Relaxed structures: I4/mmm In(110) on Fd-3m LaNi2(100)

5 cells of In(110) on 2 of LaNi2(100), with [1-13] along [001]; the film is strained by −1.6% and −2.5% in the plane and +4.6% along its normal. The learned potential PET-MAD placed the film on the substrate, for up to three pairs of terminations. DFT then relaxed up to 6 Å on each side of the interface, with the rest of the substrate held and the rest of the film rigid, and the same atoms of each slab alone.

The interface (In25La14Ni28), relaxed in r2SCAN+rVV10:
67
Lattice="5.1454 5.1454 0 -5.1454 5.1454 0 0 0 38.4" pbc="T T F"
La -2.591 2.595 6.957
La 2.554 2.595 6.957
Ni -2.612 5.153 7.429
Ni 2.533 5.153 7.429
La -0.001 0.013 9.261
Ni -2.569 3.792 9.347
Ni 2.577 3.792 9.347
La -0.001 5.158 9.261
Ni -2.571 6.503 9.345
Ni 2.575 6.503 9.345
Ni -1.202 2.573 10.931
Ni 1.204 2.573 10.932
Ni -1.202 7.718 10.931
Ni 1.204 7.719 10.932
La -2.576 5.143 11.716
La 2.569 5.143 11.716
Ni -0.001 1.255 12.647
Ni 0 3.892 12.65
Ni -0.001 6.4 12.647
Ni 0 9.038 12.65
La -2.573 2.573 13.541
La 2.573 2.573 13.541
Ni -3.884 5.133 14.479
Ni -1.246 5.137 14.487
Ni 1.247 5.162 14.483
Ni 3.899 5.165 14.484
La -0.025 2.579 15.416
La 0.031 7.745 15.413
Ni -2.553 6.433 16.124
Ni -2.541 3.844 16.221
Ni 2.575 3.978 16.174
Ni 2.557 6.344 16.271
Ni 1.342 2.687 17.794
La -4.589 5.156 17.781
La -0.5 5.211 17.769
Ni -1.394 7.826 17.824
Ni -1.368 2.453 17.968
Ni 1.394 7.598 18.005
La 2.531 4.867 19.259
Ni 0.147 2.458 19.777
Ni -0.117 8.173 19.771
In -2.491 6.733 20.035
La -2.304 3.25 20.673
In 0.08 0.105 21.149
In 0.063 6.232 21.411
In 0.968 3.186 22.103
In 2.731 5.66 22.82
In -2.745 5.654 23.176
In 1.184 8.09 23.972
In -0.084 4.919 24.392
In -1.779 8.338 24.459
In -0.202 1.586 24.592
In 1.833 2.417 27.032
In -1.255 3.446 27.032
In -4.342 4.475 27.032
In 2.862 5.504 27.032
In -0.225 6.533 27.032
In -0.228 1.38 29.434
In 0.801 4.467 29.434
In -2.286 5.496 29.434
In 1.83 7.554 29.434
In -1.257 8.583 29.434
In 1.83 2.411 31.848
In -1.257 3.44 31.848
In -4.344 4.469 31.848
In 2.86 5.498 31.848
In -0.228 6.527 31.848

The strained slab of I4/mmm In(110) alone (In25), relaxed in r2SCAN+rVV10:
25
Lattice="5.1454 5.1454 0 -5.1454 5.1454 0 0 0 23.04" pbc="T T F"
In 1.768 2.507 6.416
In -1.32 3.536 6.416
In -4.407 4.566 6.416
In 2.797 5.595 6.416
In -0.291 6.624 6.416
In -0.291 1.478 8.921
In 0.739 4.565 8.921
In -2.349 5.594 8.921
In 1.768 7.652 8.921
In -1.32 8.681 8.921
In 1.772 2.511 11.519
In -1.315 3.541 11.519
In -4.402 4.57 11.519
In 2.802 5.599 11.519
In -0.286 6.628 11.519
In -0.288 1.474 13.922
In 0.741 4.562 13.922
In -2.346 5.591 13.922
In 1.77 7.649 13.922
In -1.317 8.678 13.922
In 1.77 2.506 16.335
In -1.317 3.535 16.335
In -4.404 4.564 16.335
In 2.799 5.593 16.335
In -0.288 6.622 16.335

The interface (In25La14Ni28), relaxed in r2SCAN+rVV10:
67
Lattice="5.1454 5.1454 0 -5.1454 5.1454 0 0 0 38.4" pbc="T T F"
La -2.575 5.134 7.486
La 2.571 5.134 7.486
Ni 0 1.243 8.575
Ni 0 3.894 8.581
Ni 0 6.389 8.575
Ni 0 9.039 8.581
La -2.572 7.708 9.348
La 2.573 7.708 9.348
Ni -3.808 5.142 10.239
Ni -1.34 5.142 10.241
Ni 1.337 5.142 10.239
Ni 3.805 5.142 10.241
La 0.002 2.573 11.182
La 0.002 7.718 11.182
Ni -2.572 3.853 12.067
Ni 2.574 3.853 12.067
Ni -2.572 6.437 12.068
Ni 2.574 6.437 12.068
La 0 0 12.97
La 0 5.145 12.97
Ni -1.286 2.573 13.879
Ni 1.286 2.573 13.879
Ni -1.286 7.718 13.879
Ni 1.286 7.718 13.879
La -2.587 5.142 14.779
La 2.586 5.137 14.777
Ni -0.005 1.325 15.689
Ni -0.002 3.845 15.683
Ni -0.001 6.449 15.694
Ni -0.008 8.963 15.678
La -2.555 7.706 16.674
La 2.534 7.712 16.667
Ni 3.965 5.118 17.442
Ni -1.303 5.179 17.43
Ni 1.294 5.164 17.434
Ni -3.964 5.125 17.454
La -0.001 3.062 18.783
La -0.016 7.34 18.976
Ni 2.734 6.309 19.146
Ni -2.729 3.907 19.186
Ni 2.738 3.894 19.187
Ni -2.734 6.319 19.196
In -0.011 0.097 19.975
In 1.39 5.135 21.122
In -1.488 5.111 21.199
In -2.213 2.363 21.36
In 2.385 2.502 21.445
In 0.195 8.861 22.567
In 0.639 1.369 23.53
In -0.19 6.177 23.833
In 2.684 4.715 23.865
In -1.771 3.399 24.028
In -0.541 1.058 26.384
In 0.488 4.145 26.384
In -2.6 5.174 26.384
In 1.517 7.233 26.384
In -1.571 8.262 26.384
In 1.514 2.079 28.787
In -1.573 3.108 28.787
In 2.543 5.166 28.787
In -0.544 6.196 28.787
In 0.485 9.283 28.787
In -0.544 1.052 31.2
In 0.485 4.14 31.2
In -2.602 5.169 31.2
In 1.514 7.227 31.2
In -1.573 8.256 31.2

The interface (In25La14Ni28), relaxed in r2SCAN+rVV10:
67
Lattice="5.1454 5.1454 0 -5.1454 5.1454 0 0 0 38.4" pbc="T T F"
Ni 0.003 1.285 7.49
La -2.573 2.581 7.531
La 2.572 2.581 7.531
Ni 0.002 3.863 7.493
Ni 0.003 6.431 7.49
Ni 0.002 9.008 7.493
Ni -3.778 5.147 9.016
Ni -1.365 5.145 9.018
Ni 1.368 5.147 9.016
Ni 3.78 5.145 9.018
La 0.001 2.571 9.822
La 0.001 7.716 9.822
Ni -2.572 3.825 10.741
Ni 2.573 3.825 10.741
Ni -2.571 6.466 10.743
Ni 2.575 6.466 10.743
La -5.144 5.143 11.632
La 0.002 5.143 11.632
Ni -1.286 2.573 12.554
Ni 1.286 2.573 12.554
Ni -1.286 7.718 12.554
Ni 1.286 7.718 12.554
La -2.573 5.145 13.464
La 2.573 5.145 13.464
Ni -0.002 1.302 14.361
Ni -0.004 3.847 14.361
Ni -0.001 6.449 14.357
Ni -0.004 8.99 14.358
La -2.551 2.574 15.279
La 2.554 2.572 15.287
Ni 1.204 5.137 16.145
Ni -3.94 5.162 16.145
Ni 3.943 5.14 16.16
Ni -1.195 5.153 16.162
La -0.001 7.729 17.264
La -0.016 2.576 17.352
Ni -2.584 3.991 17.778
Ni 2.548 3.976 17.806
Ni -2.58 6.322 17.801
Ni 2.556 6.309 17.782
La 4.991 5.115 19.499
La -0.099 5.191 19.507
In 2.46 2.575 19.943
In 2.405 7.729 19.878
In -0.251 2.575 21.691
In -2.686 5.057 21.796
In -0.079 7.741 21.824
In 2.456 5.29 21.862
In 2.28 2.602 23.486
In -0.146 5.15 23.617
In 5.067 5.165 23.629
In 2.477 7.741 24.074
In 2.529 2.579 26.372
In -0.558 3.608 26.372
In -3.646 4.637 26.372
In 3.558 5.666 26.372
In 0.471 6.696 26.372
In 0.468 1.542 28.775
In 1.498 4.629 28.775
In -1.59 5.659 28.775
In 2.527 7.717 28.775
In -0.561 8.746 28.775
In 2.527 2.574 31.189
In -0.561 3.603 31.189
In -3.648 4.632 31.189
In 3.556 5.661 31.189
In 0.469 6.69 31.189
